Relaxed surfaces of CaZn2Pt2 (I4/mmm)

Miller indices refer to the conventional cell with roughly a = 4.1 Å, c = 11.3 Å. A slab's termination, or an adsorbate's site, needn't be the most stable one. Unless it was free, the lattice is the bulk crystal's, which may come from another functional.

A (112) slab (6 Ca, 12 Pt and 12 Zn atoms), relaxed in r2SCAN+rVV10:
30
Lattice="5.6414 0 0 0 6.4013 0 0 0 28.8228" pbc="T T F"
Pt 0 4.066 7.739
Zn 1.398 2.059 8.058
Zn 4.243 2.059 8.058
Ca 2.821 5.183 8.147
Pt 0 0.065 8.613
Pt 2.821 2.751 10.003
Zn 1.414 0.701 10.617
Zn 4.227 0.701 10.617
Ca 0 3.952 10.592
Pt 2.821 5.062 11.191
Pt 0 1.509 12.566
Ca 2.821 2.662 13.143
Zn 1.411 5.878 13.152
Zn 4.23 5.878 13.152
Pt 0 3.835 13.715
Pt 2.821 0.267 15.108
Ca 0 1.44 15.68
Zn 1.41 4.625 15.671
Zn 4.232 4.625 15.671
Pt 2.821 2.592 16.257
Pt 0 5.441 17.632
Ca 2.821 0.15 18.23
Zn 1.406 3.4 18.206
Zn 4.235 3.4 18.206
Pt 0 1.351 18.82
Pt 2.821 4.037 20.21
Ca 0 5.321 20.676
Zn 1.423 2.043 20.765
Zn 4.219 2.043 20.765
Pt 2.821 0.036 21.084

A (103) slab (6 Ca, 12 Pt and 12 Zn atoms), relaxed in r2SCAN+rVV10:
30
Lattice="3.9891 0 0 -1.9946 8.296 0 0 0 30.2169" pbc="T T F"
Zn 1.995 1.993 7.698
Pt 0 7.735 7.756
Ca 1.995 5.475 8.268
Pt 0 3.102 8.723
Zn 0 0.536 8.801
Zn 0 7.482 10.236
Pt 0 4.954 10.534
Ca 1.995 2.617 10.989
Pt 0 0.293 11.366
Zn 1.995 6.068 11.662
Zn 0 4.552 13.036
Pt 0 2.021 13.29
Ca 0 7.97 13.694
Pt 1.995 5.633 14.173
Zn 1.995 3.111 14.423
Zn 0 1.637 15.794
Pt 1.995 7.41 16.044
Ca 0 5.073 16.523
Pt 1.995 2.727 16.927
Zn 1.995 0.196 17.18
Zn 1.995 6.976 18.555
Pt 1.995 4.455 18.851
Ca 0 2.131 19.228
Pt 0 8.089 19.683
Zn 0 5.561 19.981
Zn 1.995 4.212 21.415
Pt 1.995 1.646 21.494
Ca 1.995 7.568 21.949
Zn 0 2.754 22.519
Pt 0 5.308 22.461

A (101) slab (8 Ca, 16 Pt and 16 Zn atoms), relaxed in r2SCAN+rVV10:
40
Lattice="6.4013 0 0 2.4859 7.581 0 0 0 30.0942" pbc="T T F"
Ca 2.493 7.579 7.832
Zn 4.508 4.796 8.534
Zn 3.369 1.03 8.621
Pt 5.338 2.502 8.982
Pt 6.479 6.239 8.964
Pt 1.254 1.738 9.799
Pt 2.411 5.459 9.777
Zn 3.286 3.14 10.31
Zn 4.433 6.932 10.34
Ca 5.203 0.394 11.264
Ca 6.446 4.19 11.282
Zn 1.975 1.447 12.216
Zn 3.22 5.252 12.192
Pt 4.014 2.889 12.728
Pt 5.266 6.668 12.736
Pt 6.334 2.12 13.589
Pt 7.592 5.909 13.588
Zn 1.974 3.547 14.096
Zn 3.224 7.344 14.092
Ca 3.917 0.814 15.048
Ca 5.156 4.607 15.046
Zn 0.698 1.874 15.999
Zn 1.934 5.658 16.002
Pt 2.74 3.301 16.505
Pt 3.968 7.093 16.506
Pt 5.059 2.532 17.366
Pt 6.294 6.334 17.358
Zn 5.854 0.169 17.903
Zn 7.098 3.974 17.878
Ca 2.627 1.231 18.812
Ca 3.87 5.027 18.83
Zn 5.787 2.28 19.784
Zn 7.127 6.07 19.754
Pt 1.419 3.682 20.295
Pt 2.747 7.543 20.318
Pt 3.736 2.919 21.113
Pt 5.081 6.763 21.13
Zn 5.705 4.391 21.473
Zn 4.566 0.625 21.56
Ca 2.665 5.423 22.263

A (213) slab (14 Ca, 28 Pt and 28 Zn atoms), relaxed in r2SCAN+rVV10:
70
Lattice="8.9199 0 0 -1.784 12.6776 0 0 0 26.3405" pbc="T T F"
Ca -1.553 12.628 7.755
Pt 2.656 1.456 8.021
Zn 0.95 3.244 8.032
Pt 1.8 7.801 7.996
Zn 0.077 9.529 8.065
Zn 3.592 3.655 8.717
Zn 2.759 9.93 8.726
Pt 1.843 5.414 8.875
Pt 0.987 11.706 8.883
Ca 5.305 0.73 9.24
Ca 4.399 7.085 9.188
Pt 8.019 2.229 9.354
Pt 7.108 8.628 9.383
Zn 6.282 4.026 9.5
Zn 5.338 10.369 9.512
Zn -0.053 4.475 10.249
Pt 7.086 6.26 10.391
Zn -0.893 10.781 10.352
Pt 6.199 12.554 10.435
Ca 0.885 7.769 10.724
Ca 1.793 1.468 10.758
Pt 4.491 3.067 10.985
Pt 3.585 9.388 11.041
Zn 2.681 4.88 11.171
Zn 1.788 11.201 11.215
Zn 5.352 5.272 11.925
Zn 4.437 11.588 11.97
Pt 4.446 0.732 12.133
Pt 3.554 7.052 12.156
Ca 7.15 2.247 12.331
Ca 6.272 8.554 12.338
Pt 0.853 3.838 12.576
Pt -0.003 10.123 12.64
Zn 8.016 5.659 12.697
Zn 7.156 11.964 12.733
Zn 1.796 5.951 13.644
Zn 0.872 12.325 13.607
Pt 0.894 1.488 13.701
Pt 0.039 7.773 13.764
Ca 3.54 3.057 14.003
Ca 2.662 9.364 14.009
Pt 6.257 4.559 14.185
Pt 5.366 10.878 14.207
Zn 5.375 0.023 14.371
Zn 4.46 6.339 14.415
Zn 8.024 0.41 15.125
Zn 7.131 6.731 15.169
Pt 6.227 2.222 15.299
Pt 5.321 8.543 15.356
Ca 0.007 3.841 15.617
Ca -0.901 10.143 15.583
Pt 2.726 5.35 15.95
Pt 1.829 11.734 15.906
Zn 1.785 0.83 15.988
Zn 0.945 7.136 16.092
Zn 4.474 1.241 16.829
Zn 3.53 7.584 16.841
Pt 2.704 2.982 16.957
Pt 1.793 9.382 16.987
Ca 4.507 10.881 17.101
Ca 5.413 4.526 17.153
Pt 7.969 6.197 17.466
Pt 7.041 12.583 17.458
Zn 7.053 1.681 17.615
Zn 6.22 7.956 17.624
Zn 0.815 2.082 18.275
Pt 8.012 3.81 18.344
Zn -0.058 8.367 18.308
Pt 7.156 10.155 18.32
Ca 0.661 11.66 18.586

A (215) slab (8 Ca, 16 Pt and 16 Zn atoms), relaxed in r2SCAN+rVV10:
40
Lattice="8.5324 0 0 -3.8699 7.6043 0 0 0 25.5898" pbc="T T F"
Zn 3.33 0.106 7.649
Pt 5.713 0.568 8.037
Pt 1.856 2.139 7.979
Ca 1.862 5.147 8.023
Zn 4.302 2.617 8.189
Zn 5.312 5.165 8.912
Ca -0.906 2.624 9.208
Pt -0.827 5.79 9.227
Pt 3.746 7.074 9.36
Zn 1.471 0.166 9.543
Zn 2.429 2.711 10.325
Pt 4.918 3.29 10.538
Ca 4.864 0.167 10.722
Pt 0.868 4.657 10.805
Zn 3.34 5.24 11.047
Zn 8.146 0.218 11.723
Pt 2.094 0.788 11.943
Ca -1.864 5.329 12.12
Pt 6.637 2.226 12.167
Zn 0.569 2.748 12.442
Zn 1.436 5.439 13.148
Pt 3.901 5.961 13.423
Ca 3.869 2.858 13.47
Pt -0.089 7.4 13.647
Zn 6.261 0.365 13.867
Zn -1.335 2.948 14.543
Pt 1.137 3.53 14.784
Ca 1.011 0.417 14.868
Pt 5.619 4.897 15.052
Zn -0.424 5.476 15.265
Zn 4.404 0.417 16.046
Pt 6.791 1.113 16.23
Pt 2.831 2.398 16.363
Ca 2.911 5.564 16.382
Zn 5.225 3.023 16.678
Zn -2.297 5.571 17.4
Pt 0.162 0.015 17.553
Ca 0.143 3.04 17.567
Pt 0.149 6.048 17.611
Zn 2.545 0.478 17.941

A (213) slab (7 Ca, 14 Pt and 14 Zn atoms), relaxed in r2SCAN+rVV10 with the first 13 atoms held:
35
Lattice="6.4013 0 0 1.243 8.8329 0 0 0 26.0791" pbc="T T F"
Pt 3.995 4.843 11.006
Zn 1.958 3.328 11.149
Zn 1.958 6.03 11.957
Pt 6.322 4.515 12.1
Ca 5.158 7.381 12.362
Pt 2.752 1.414 12.623
Zn 1.958 8.732 12.766
Zn 0.715 2.602 13.575
Pt 5.079 1.087 13.717
Ca 3.915 3.953 13.979
Pt 2.752 6.819 14.24
Zn 7.116 5.304 14.383
Zn 7.116 8.006 15.192
Ca 0.049 0.205 7.756
Zn 3.333 1.395 7.997
Pt 5.312 2.86 7.975
Zn 3.295 4.119 8.686
Pt 1.319 2.588 8.844
Ca 6.398 5.367 9.221
Pt 5.261 8.229 9.317
Zn 3.248 6.738 9.494
Zn 1.99 0.606 10.326
Pt 1.195 7.903 10.438
Ca 5.201 1.97 10.74
Pt 5.067 6.469 15.33
Ca 2.587 0.549 15.606
Pt 1.45 3.447 15.88
Zn 5.862 1.902 16.04
Zn 5.77 4.55 16.788
Pt 3.774 3.084 16.888
Ca 2.668 5.982 17.185
Pt 1.351 8.747 17.488
Zn 5.747 7.26 17.613
Zn 4.466 1.13 18.238
Pt 3.749 8.5 18.303

A (314) slab (9 Ca, 18 Pt and 18 Zn atoms), relaxed in r2SCAN+rVV10:
45
Lattice="6.4013 0 0 2.4859 12.3673 0 0 0 25.4154" pbc="T T F"
Zn 3.308 1.325 7.651
Pt 5.296 2.734 7.824
Ca 7.657 8.905 8.301
Pt 1.291 2.416 8.628
Zn 3.313 3.882 8.715
Zn 4.6 10.109 8.773
Pt 6.568 11.611 8.752
Ca 6.357 5.038 9.333
Pt 2.487 11.095 9.732
Zn 1.987 0.278 9.768
Zn 3.248 6.395 9.797
Pt 5.248 7.925 9.784
Ca 5.234 1.554 10.416
Pt 7.574 7.409 10.823
Zn 3.201 8.964 10.889
Zn 1.926 2.851 11.018
Pt 3.99 4.362 11.099
Ca 6.447 10.309 11.517
Zn 3.196 11.601 12.115
Pt 2.759 0.736 12.161
Pt 6.313 3.901 12.17
Zn 1.96 5.405 12.216
Ca 5.158 6.683 12.708
Zn 1.955 7.962 13.199
Pt 4.004 9.466 13.245
Pt 5.072 0.264 13.255
Zn 0.719 1.766 13.301
Ca 3.87 3.057 13.898
Pt 6.327 9.005 14.316
Zn 8.39 10.516 14.397
Zn 7.115 4.403 14.527
Pt 2.743 5.958 14.592
Ca 5.083 11.812 14.999
Zn 5.843 0.722 15.647
Pt 5.068 5.442 15.631
Zn 7.068 6.971 15.618
Pt 1.429 2.272 15.683
Ca 3.96 8.328 16.083
Zn 5.717 3.258 16.642
Pt 3.748 1.756 16.664
Zn 7.004 9.485 16.701
Pt 2.624 10.95 16.787
Ca 2.66 4.461 17.114
Pt 5.021 10.633 17.592
Zn 7.008 12.042 17.764

A (314) slab (9 Ca, 18 Pt and 18 Zn atoms), relaxed in r2SCAN+rVV10 with the first 20 atoms held:
45
Lattice="6.4013 0 0 2.4859 12.3673 0 0 0 25.9929" pbc="T T F"
Pt 7.565 7.486 10.919
Zn 1.958 2.823 10.975
Pt 3.995 4.344 11.032
Zn 3.201 9.007 10.975
Ca 6.401 10.294 11.553
Pt 6.322 3.876 12.074
Zn 1.958 5.397 12.13
Zn 3.201 11.58 12.13
Pt 2.752 0.734 12.187
Ca 5.158 6.683 12.708
Pt 5.079 0.266 13.229
Zn 0.715 1.786 13.285
Zn 1.958 7.97 13.285
Pt 3.995 9.491 13.342
Ca 3.915 3.073 13.863
Zn 7.116 4.36 14.44
Pt 6.322 9.023 14.384
Zn 8.359 10.543 14.44
Pt 2.752 5.88 14.497
Ca 5.158 11.83 15.018
Zn 3.368 1.3 7.758
Pt 5.307 2.8 7.809
Pt 1.295 2.417 8.599
Zn 3.295 3.899 8.674
Pt 6.519 11.555 8.835
Zn 4.561 10.065 8.854
Ca 6.379 5.12 9.28
Zn 1.938 0.252 9.783
Pt 2.439 11.062 9.77
Zn 3.259 6.474 9.912
Pt 5.252 7.952 9.943
Ca 5.239 1.5 10.37
Zn 5.847 0.734 15.608
Pt 5.101 5.434 15.587
Zn 7.113 6.938 15.611
Pt 1.492 2.266 15.682
Ca 3.929 8.259 16.064
Zn 5.825 3.316 16.711
Pt 3.829 1.801 16.8
Zn 7.035 9.407 16.777
Pt 2.601 10.953 16.826
Ca 2.707 4.514 17.062
Pt 5.012 10.563 17.647
Zn 6.995 12.013 17.855
Ca 1.378 0.796 18.2

A (301) slab (16 Ca, 32 Pt and 32 Zn atoms), relaxed in r2SCAN+rVV10:
80
Lattice="7.9782 0 0 -1.9946 17.3538 0 0 0 25.5871" pbc="T T F"
Ca 0.005 0.133 7.788
Zn 2.033 3.065 8.029
Zn 5.946 3.069 8.021
Pt 0.001 4.442 8.108
Pt 3.988 4.56 8.112
Pt 3.986 7.1 8.341
Pt 0 6.987 8.353
Zn 1.96 8.468 8.578
Zn 6.016 8.462 8.576
Ca -0.002 11.324 9.06
Ca 3.989 11.288 9.058
Zn 1.996 14.35 9.127
Zn 5.984 14.427 9.206
Pt 3.959 15.877 9.25
Pt 0.033 15.873 9.256
Pt 2.049 1.082 9.604
Pt 5.931 1.085 9.596
Zn 3.991 2.711 9.811
Zn 0 2.614 9.855
Ca 1.995 5.539 10.161
Ca 5.981 5.539 10.158
Zn 0.003 8.264 10.515
Zn 3.984 8.281 10.538
Pt 1.984 9.877 10.686
Pt 5.991 9.868 10.684
Pt 5.98 12.5 10.85
Pt 1.998 12.512 10.851
Zn -0.007 14.07 11.043
Zn 3.996 14.075 11.037
Ca 1.999 16.914 11.429
Ca 5.981 16.933 11.405
Zn 1.988 2.411 11.787
Zn 5.988 2.398 11.789
Pt -0.004 3.978 12.016
Pt 3.992 3.969 12.023
Pt -0.006 6.544 12.374
Pt 3.992 6.535 12.376
Zn 1.996 8.111 12.525
Zn 5.98 8.115 12.53
Ca 0.001 10.96 12.795
Ca 3.988 10.956 12.792
Zn 1.993 13.805 13.062
Zn 5.988 13.8 13.057
Pt -0.003 15.381 13.211
Pt 3.995 15.371 13.213
Pt 1.992 0.593 13.564
Pt 5.988 0.584 13.571
Zn -0.005 2.164 13.798
Zn 3.995 2.151 13.8
Ca 1.99 5.002 14.158
Ca 5.986 4.982 14.182
Zn -0.007 7.841 14.55
Zn 3.996 7.846 14.544
Pt 1.991 9.404 14.736
Pt 5.988 9.416 14.738
Pt 2.005 12.039 14.901
Pt 5.976 12.047 14.903
Zn 0.005 13.634 15.049
Zn 3.987 13.651 15.073
Ca 1.994 16.376 15.426
Ca 5.986 16.377 15.429
Zn 5.984 1.948 15.732
Zn 1.993 1.851 15.776
Pt 0.053 3.477 15.991
Pt 3.935 3.48 15.983
Pt 0.031 6.039 16.338
Pt 3.956 6.042 16.331
Zn 5.984 7.489 16.381
Zn 1.993 7.566 16.46
Ca 0 10.628 16.529
Ca 3.991 10.591 16.527
Zn 2.029 13.448 17.009
Zn 5.951 13.454 17.011
Pt 0.003 14.815 17.247
Pt 3.989 14.928 17.234
Pt 1.996 0.002 17.475
Pt 5.983 0.12 17.479
Zn 0.038 1.493 17.567
Zn 3.951 1.497 17.558
Ca 5.978 4.428 17.799

A (102) slab (14 Ca, 28 Pt and 28 Zn atoms), relaxed in r2SCAN+rVV10:
70
Lattice="7.9782 0 0 0 13.9904 0 0 0 26.4891" pbc="T T F"
Zn 1.994 2.311 7.81
Zn 5.984 2.327 7.771
Ca 1.993 5.638 7.775
Pt 1.994 13.818 8.322
Pt 5.985 13.834 8.325
Pt 3.99 3.584 8.574
Pt 7.977 3.582 8.576
Zn 3.986 1.107 9.149
Zn 0.004 1.106 9.155
Zn 4.017 8.294 9.213
Zn 7.952 8.293 9.222
Ca 0 11.752 9.186
Ca 3.99 11.756 9.183
Pt 4.035 5.838 9.824
Pt 7.932 5.836 9.824
Pt 1.996 9.536 9.977
Pt 5.983 9.605 10.02
Zn 1.995 7.076 10.699
Zn 5.983 7.17 10.703
Zn 1.992 0.099 10.812
Zn 5.986 0.127 10.812
Ca 1.996 3.636 10.855
Ca 5.982 3.63 10.862
Pt 2.002 11.632 11.514
Pt 5.977 11.686 11.553
Pt 0.007 1.446 11.706
Pt 3.983 1.436 11.703
Zn 0.006 5.922 12.359
Zn 3.984 5.922 12.36
Ca 0.002 9.465 12.411
Ca 3.987 9.452 12.402
Zn 0.019 12.982 12.405
Zn 3.971 12.985 12.432
Pt 3.992 3.528 13.238
Pt 7.975 3.532 13.246
Pt 5.986 7.217 13.243
Pt 1.992 7.221 13.251
Ca 1.997 1.297 14.088
Ca 5.981 1.283 14.078
Zn 2 4.827 14.129
Zn 5.978 4.826 14.13
Zn 2.013 11.755 14.058
Zn 5.965 11.758 14.084
Pt 2.001 9.312 14.786
Pt 5.977 9.303 14.783
Pt 0.007 13.053 14.937
Pt 3.982 13.107 14.975
Ca 0.001 7.119 15.627
Ca 3.988 7.113 15.634
Zn 3.991 10.649 15.677
Zn 7.976 10.621 15.677
Zn 0 3.579 15.786
Zn 3.989 3.673 15.79
Pt 0.001 1.143 16.469
Pt 3.987 1.213 16.512
Pt 1.948 4.911 16.665
Pt 6.03 4.913 16.665
Zn 1.967 2.455 17.277
Zn 6.01 2.456 17.267
Zn 1.998 9.642 17.34
Zn 5.98 9.643 17.334
Ca 1.994 12.983 17.306
Ca 5.983 12.987 17.303
Pt 1.994 7.165 17.916
Pt 5.985 7.167 17.913
Pt 3.99 10.921 18.167
Pt 7.977 10.905 18.165
Ca 3.991 5.11 18.714
Zn -0.001 8.422 18.718
Zn 3.989 8.437 18.679

A (101) slab (4 Ca, 8 Pt and 8 Zn atoms), relaxed in r2SCAN+rVV10 with the first 8 atoms held:
20
Lattice="3.9891 0 0 -1.9946 6.0826 0 0 0 29.152" pbc="T T F"
Zn 1.995 1.406 12.221
Pt 0 2.896 12.738
Pt 0 5.345 13.588
Zn 0 0.752 14.105
Ca 1.995 3.466 15.047
Zn 1.995 0.098 15.989
Pt 0 1.588 16.506
Pt 0 4.037 17.356
Ca 1.995 6.071 7.787
Zn 1.995 2.745 8.45
Pt 0 4.198 8.875
Pt 1.995 0.592 9.799
Zn 0 2.098 10.336
Ca 1.995 4.77 11.272
Zn 1.995 5.531 17.901
Ca 1.995 2.084 18.835
Zn 0 4.85 19.792
Pt 0 0.203 20.305
Pt 0 2.645 21.028
Zn 1.995 4.029 21.424
